Relaxed point defects in KTl2In3Te2Se4 (I4/mcm)

Each is one defect in a periodic cell, named by the atoms that it adds and removes. Nearby atoms may have rearranged, and its site needn't be the most stable one. Unless it was free, the lattice is the bulk crystal's, which may come from another functional.

In in place of one Te atom (In13K4Se16Te7Tl8, charge -1), relaxed in r2SCAN+rVV10:
48
Lattice="-8.2217 -8.2217 0 8.2217 -8.2217 0 4.1109 -4.1109 10.5261" pbc="T T T"
Te -1.483 -13.862 0.001
In 1.69 -10.372 0
Te 5.529 -9.755 0.026
Te -2.529 -9.717 0.013
Te 1.497 -2.554 0.002
In 0.325 -12.275 1.737
Tl -0.08 -16.307 1.827
Tl -3.927 -12.326 1.805
In -4.127 -8.242 1.835
Tl 0.057 -8.13 1.812
In 4.058 -8.142 1.824
In 0.004 -4.082 1.82
Tl 3.935 -12.383 1.867
Se -1.394 -10.982 3.46
Se 6.72 -10.975 3.5
Se -5.517 -9.672 3.517
Se 2.671 -9.615 3.529
Se -2.736 -6.842 3.548
Se 5.478 -6.84 3.601
Se 1.336 -5.549 3.552
Se 1.406 -13.859 3.667
In -0.063 -12.361 5.209
In 8.128 -12.36 5.231
K -0.113 -8.293 5.228
K 4.098 -4.129 5.24
K 4.047 -12.411 5.294
In -4.146 -8.283 5.28
In 4.06 -8.267 5.276
K 8.187 -8.258 5.266
Se 2.68 -15.065 6.914
Se 9.589 -10.952 6.887
Se 1.368 -10.922 6.926
Se -2.717 -9.713 6.933
Se -1.419 -13.751 6.984
Se 6.785 -13.732 6.999
Se 5.484 -9.635 7.013
Se 2.651 -6.838 6.962
In 0.035 -12.377 8.65
Tl 0.281 -16.452 8.672
In 4.35 -16.251 8.743
In 8.223 -12.298 8.678
Tl -4.173 -12.176 8.683
Tl 4.208 -12.224 8.707
Tl 0.025 -8.328 8.655
In 4.113 -8.161 8.697
Te -1.507 -10.841 10.473
Te 6.776 -10.648 10.468
Te 2.569 -9.717 10.515

In in place of one Te atom (In13K4Se16Te7Tl8, charge +2, atomic moments summing to 0.6 μB), loosely relaxed in r2SCAN+rVV10:
48
Lattice="-8.2217 -8.2217 0 8.2217 -8.2217 0 4.1109 -4.1109 10.5261" pbc="T T T"
Te -2.605 -9.761 0.059
Tl 4.037 -12.416 1.846
Tl 8.251 -8.438 1.791
In -4.174 -8.211 1.84
Tl -0.113 -8.201 1.84
In 4.129 -8.145 1.823
In -0.022 -4.145 1.843
Tl 3.881 -4.067 1.803
In -0.742 -13.113 2.304
Se 6.761 -10.962 3.517
Se 2.743 -9.587 3.502
Se -2.724 -6.813 3.513
Se 5.553 -6.758 3.518
Se 1.354 -13.811 3.64
Se -1.421 -10.967 3.565
Se -5.536 -9.637 3.554
Se 1.368 -5.551 3.564
K -4.07 -12.32 5.238
In 8.242 -12.282 5.243
K 8.199 -8.204 5.245
K 4.185 -12.353 5.273
In 0.064 -12.261 5.33
In 4.116 -8.265 5.277
In -4.11 -8.234 5.27
K -0.009 -8.174 5.252
Se 9.723 -10.824 6.832
Se 2.717 -14.992 6.929
Se 2.723 -6.813 6.935
Se -1.371 -13.696 6.992
Se 1.454 -10.872 7.047
Se 5.51 -9.656 7
Se -2.655 -9.58 6.982
Se 6.906 -13.686 7.095
Tl 0.088 -16.327 8.643
Tl -3.996 -12.285 8.634
In 8.455 -12.155 8.62
Tl 0.126 -8.381 8.633
In 4.276 -16.234 8.705
In 0.003 -12.334 8.736
Tl 3.851 -12.243 8.658
In 4.098 -8.217 8.67
In 6.223 -14.26 10.041
Te 2.622 -17.936 10.322
Te 6.699 -10.866 10.434
Te 9.682 -13.853 10.522
Te -1.563 -10.788 10.504
Te 2.565 -9.741 10.521
Te 5.603 -6.733 10.525

In in place of one Te atom (In13K4Se16Te7Tl8, charge -2, atomic moments summing to 0.5 μB), relaxed in r2SCAN+rVV10:
48
Lattice="-8.2217 -8.2217 0 8.2217 -8.2217 0 4.1109 -4.1109 10.5261" pbc="T T T"
Te -2.598 -9.715 0.015
Te 5.705 -9.688 0.016
In 0.243 -12.174 1.727
Tl -0.055 -16.282 1.826
Tl -3.969 -12.351 1.811
Tl 3.866 -12.269 1.802
Tl 0.081 -8.294 1.75
In 4.072 -8.203 1.785
In 0.002 -4.115 1.816
In -4.144 -8.229 1.863
Se -1.454 -10.971 3.516
Se 6.775 -10.948 3.506
Se -5.531 -9.673 3.546
Se 2.691 -9.617 3.541
Se 1.368 -13.821 3.615
Se -2.739 -6.857 3.58
Se 5.482 -6.845 3.552
Se 1.363 -5.544 3.558
In -0.066 -12.368 5.214
In 8.177 -12.338 5.228
K -0.094 -8.295 5.25
K 4.045 -12.401 5.251
In -4.139 -8.288 5.297
In 4.098 -8.25 5.266
K 8.19 -8.239 5.26
K 4.106 -4.128 5.256
Se 2.651 -15.056 6.893
Se 1.367 -10.942 6.909
Se 9.603 -10.942 6.918
Se 2.692 -6.819 6.938
Se -1.434 -13.753 6.984
Se 6.817 -13.725 6.975
Se -2.733 -9.69 6.981
Se 5.503 -9.634 6.992
In 0.011 -12.346 8.645
Tl 0.236 -16.464 8.679
Tl 4.2 -12.433 8.708
In 8.248 -12.333 8.698
Tl -4.149 -12.162 8.701
In 4.102 -8.194 8.684
In 4.29 -16.213 8.778
Tl -0.072 -8.148 8.761
Te 2.593 -17.953 10.522
In 5.905 -14.597 10.51
Te -1.501 -10.823 10.492
Te 6.767 -10.694 10.463
Te 2.578 -9.734 10.508
Te 5.616 -6.698 10.52

In in place of one K atom (In13K3Se16Te8Tl8, charge +2), relaxed in r2SCAN+rVV10:
48
Lattice="-8.2217 -8.2217 0 8.2217 -8.2217 0 4.1109 -4.1109 10.5261" pbc="T T T"
Te 2.606 -6.715 0.006
Te -2.632 -9.759 0.084
In -0.03 -12.416 1.825
Tl 4.114 -12.221 1.801
Tl -0.025 -8.273 1.816
In -4.192 -8.164 1.825
In 4.137 -8.237 1.841
Tl 8.202 -8.249 1.843
In 0.014 -4.111 1.837
Tl 4.036 -4.138 1.782
Se -1.403 -10.967 3.515
Se 6.846 -10.837 3.507
Se -5.63 -9.574 3.548
Se 5.631 -6.882 3.539
Se -2.735 -6.828 3.533
Se 1.339 -13.866 3.563
Se 2.755 -9.648 3.555
Se 1.398 -5.495 3.576
In 8.209 -12.285 5.248
In -4.112 -8.245 5.243
In 0.167 -16.41 5.278
In -0.005 -12.363 5.253
K -4.093 -12.343 5.252
K 4.107 -12.35 5.258
In 4.194 -8.255 5.264
K 0.007 -8.223 5.252
Se 2.585 -15.101 6.913
Se 1.406 -10.949 6.948
Se 9.592 -10.815 6.944
Se 2.75 -6.822 6.915
Se -1.339 -13.848 6.973
Se 6.822 -13.694 6.97
Se -2.735 -9.623 6.996
Se 5.632 -9.584 7.032
In 4.028 -16.462 8.674
In 0.058 -12.379 8.671
Tl -4.086 -12.254 8.724
Tl 4.188 -12.337 8.723
In 8.237 -12.296 8.664
Tl 0.034 -8.217 8.683
In 4.114 -8.193 8.674
Tl 8.155 -8.168 8.697
Te -1.511 -10.8 10.419
Te 2.551 -18.011 10.509
Te 5.582 -14.968 10.512
Te 9.735 -13.859 10.494
Te 2.635 -9.754 10.514
Te 5.615 -6.668 10.521

In in place of one Tl atom (In13K4Se16Te8Tl7, charge +2), relaxed in r2SCAN+rVV10:
48
Lattice="-8.2217 -8.2217 0 8.2217 -8.2217 0 4.1109 -4.1109 10.5261" pbc="T T T"
Te 1.48 -10.865 0.019
Te -1.388 -14.072 0.121
Te -2.588 -9.745 0.061
Te 1.309 -2.279 0.2
In 7.356 -8.682 1.587
Tl -4.141 -12.201 1.739
In 3.784 -8.242 1.813
In -0.003 -4.219 1.835
Tl 3.979 -12.47 1.884
In 0.058 -12.402 1.901
Tl -0.132 -8.295 1.854
In -4.15 -8.209 1.868
Se 5.65 -7.068 3.323
Se 6.841 -10.838 3.434
Se -1.401 -10.962 3.519
Se 1.464 -13.746 3.635
Se -5.473 -9.678 3.573
Se -2.698 -6.831 3.558
Se 1.443 -5.486 3.57
Se 2.663 -9.651 3.656
K 0.135 -16.377 5.181
K -4.001 -12.37 5.151
In 0.113 -3.99 5.243
In 0.046 -12.278 5.284
K 4.138 -12.343 5.315
In -4.053 -8.286 5.278
In 4.243 -8.307 5.265
K 0.042 -8.115 5.281
Se 2.834 -6.736 6.834
Se 6.858 -13.585 6.905
Se 2.779 -15.102 7.006
Se -1.338 -13.725 6.997
Se 1.471 -10.89 6.989
Se 9.724 -10.824 6.965
Se -2.628 -9.683 7.013
Se 5.641 -9.516 7.11
Tl -3.962 -12.269 8.544
Tl 0.182 -16.398 8.637
In 8.205 -12.159 8.614
In 4.154 -16.541 8.718
In 0.094 -12.331 8.69
Tl 4.163 -12.305 8.74
Tl 0 -8.399 8.67
In 4.124 -8.047 8.689
Te 9.445 -13.932 10.492
Te -1.489 -10.829 10.49
Te 6.667 -10.7 10.465
Te 2.63 -9.689 10.453

In in place of one Tl atom (In13K4Se16Te8Tl7, charge +1, atomic moments summing to 0.6 μB), relaxed in r2SCAN+rVV10:
48
Lattice="-8.2217 -8.2217 0 8.2217 -8.2217 0 4.1109 -4.1109 10.5261" pbc="T T T"
Te -1.469 -13.921 0.04
Te 1.504 -10.821 0.006
Te 5.544 -9.763 0.026
Te -2.596 -9.739 0.043
Te 1.454 -2.499 0.056
In 7.749 -8.466 1.699
Tl 4.012 -12.418 1.848
Tl -4.139 -12.288 1.786
Tl -0.088 -8.267 1.84
In -4.173 -8.228 1.849
In 3.944 -8.233 1.824
In 0.015 -4.18 1.828
In 0.027 -12.359 1.86
Se 5.57 -6.922 3.435
Se -1.408 -10.939 3.524
Se 6.835 -10.884 3.461
Se -2.718 -6.842 3.535
Se 1.421 -13.745 3.584
Se -5.509 -9.671 3.565
Se 2.686 -9.652 3.598
Se 1.42 -5.515 3.574
K 0.069 -16.402 5.208
K -4.05 -12.364 5.221
In 8.272 -12.256 5.243
In 0.032 -12.291 5.266
K 4.146 -12.343 5.288
In -4.077 -8.278 5.264
In 4.18 -8.265 5.251
K 0.023 -8.172 5.268
Se 6.865 -13.667 6.949
Se 2.774 -6.792 6.903
Se 2.746 -15.057 6.954
Se -1.359 -13.717 6.985
Se 1.442 -10.892 6.976
Se 9.687 -10.871 6.956
Se -2.663 -9.644 7.021
Se 5.59 -9.594 7.021
In 8.263 -12.261 8.649
In 4.121 -16.453 8.695
Tl 0.094 -16.389 8.666
Tl -4.021 -12.303 8.655
In 0.063 -12.317 8.687
Tl 4.165 -12.31 8.713
Tl 0.017 -8.285 8.696
In 4.129 -8.171 8.672
Te -1.528 -10.831 10.495
Te 6.703 -10.77 10.466
Te 2.619 -9.731 10.49

One K vacancy (In30K9Se40Te20Tl20, charge -1), relaxed in r2SCAN+rVV10:
119
Lattice="12.3326 4.1109 -10.5261 -4.1109 12.3326 -10.5261 12.3326 4.1109 10.5261" pbc="T T T"
Se 6.768 13.715 -17.504
Se 10.943 14.996 -17.497
In 8.22 12.382 -15.793
In 12.28 16.44 -15.785
Se 10.923 9.625 -14.076
Se 6.827 10.948 -14.082
Se 1.405 13.734 -14.08
Se 9.669 13.711 -14.08
Se 5.491 14.99 -14.074
Se 13.722 15.047 -14.079
Tl 8.22 16.44 -12.909
In 12.322 8.213 -12.362
In -0.008 12.343 -12.364
In 8.246 12.337 -12.371
Tl 12.326 12.35 -12.355
In 12.331 16.469 -12.371
Tl 8.232 8.218 -12.342
Tl 4.129 12.34 -12.349
Tl 16.449 16.457 -12.34
Te 6.728 13.863 -10.551
Te 10.836 6.693 -10.504
Te 5.621 9.733 -10.531
Te 13.844 9.744 -10.543
Te 1.511 10.808 -10.538
Te 9.731 10.81 -10.514
Te 14.932 13.849 -10.528
Te 10.814 14.936 -10.547
Te 13.844 17.961 -10.515
Te 17.962 19.052 -10.501
In 4.108 8.219 -8.69
Tl 8.239 8.211 -8.702
In 12.361 8.225 -8.685
In -0.003 12.296 -8.682
Tl 4.108 12.342 -8.71
In 8.202 12.332 -8.688
Tl 12.314 12.326 -8.711
In 16.442 12.326 -8.687
In 12.325 16.425 -8.69
Tl 16.453 16.459 -8.703
Tl 12.328 4.108 -8.148
Se 9.602 5.555 -6.972
Se 5.514 6.814 -6.98
Se 13.781 6.837 -6.977
Se 2.704 9.626 -6.981
Se 10.935 9.609 -6.974
Se 6.802 10.928 -6.971
Se 15.034 10.928 -6.975
Se 1.383 13.721 -6.97
Se 9.62 13.723 -6.973
Se 17.843 13.734 -6.976
Se 5.505 15.04 -6.976
Se 13.735 15.026 -6.975
K 4.129 4.111 -5.262
In 8.268 4.108 -5.259
K 0.006 8.211 -5.266
In 4.111 8.222 -5.272
K 8.212 8.23 -5.266
In 12.331 8.173 -5.267
K 16.453 8.23 -5.268
K 4.089 12.33 -5.261
In 8.213 12.326 -5.259
K 12.33 12.311 -5.262
In 16.44 12.329 -5.265
K 20.549 12.353 -5.263
In 12.333 16.441 -5.266
K 16.432 16.433 -5.265
Se 6.829 5.504 -3.553
Se 2.709 6.819 -3.559
Se 10.884 6.84 -3.552
Se 19.149 6.819 -3.555
Se 5.514 9.622 -3.558
Se 13.728 9.606 -3.559
Se 17.848 10.928 -3.555
Se 6.81 13.733 -3.55
Se 15.035 13.734 -3.556
Se 10.93 15.039 -3.554
Se 15.059 5.562 -3.55
Se 9.626 10.926 -3.549
Tl 4.105 4.097 -1.815
In 8.219 4.082 -1.844
In 4.109 8.223 -1.844
Tl 8.232 8.207 -1.828
In 12.304 8.226 -1.846
Tl 16.434 8.217 -1.826
In 20.557 8.217 -1.836
In 8.228 12.339 -1.836
Tl 12.316 12.336 -1.816
In 16.441 12.331 -1.844
Te 2.592 1.503 0.02
Te 6.705 2.592 0.014
Te 9.733 5.616 -0.022
Te 5.619 6.7 -0.001
Te 13.825 6.694 -0.022
Te 10.819 9.744 0.011
Te 19.039 9.746 -0.011
Te 6.707 10.808 -0.012
Te 14.928 10.818 -0.003
Te 9.712 13.86 0.019
Tl 12.33 4.11 1.677
Tl 4.094 4.094 1.822
In 8.223 4.127 1.837
Tl 8.229 8.22 1.814
In 12.346 8.215 1.838
Tl 16.432 8.206 1.816
In 20.553 8.247 1.844
In 8.189 12.329 1.842
Tl 12.306 12.344 1.824
Se 6.814 5.528 3.549
Se 15.044 5.515 3.547
Se 10.925 6.828 3.553
Se 19.165 6.83 3.556
Se 13.742 9.624 3.556
Se 9.614 10.943 3.553
In 8.218 4.118 5.26
K 12.33 4.111 5.259
In 12.335 8.221 5.268
Se 9.622 5.516 6.975
Se 13.74 6.817 6.978
Tl 12.334 4.111 8.842
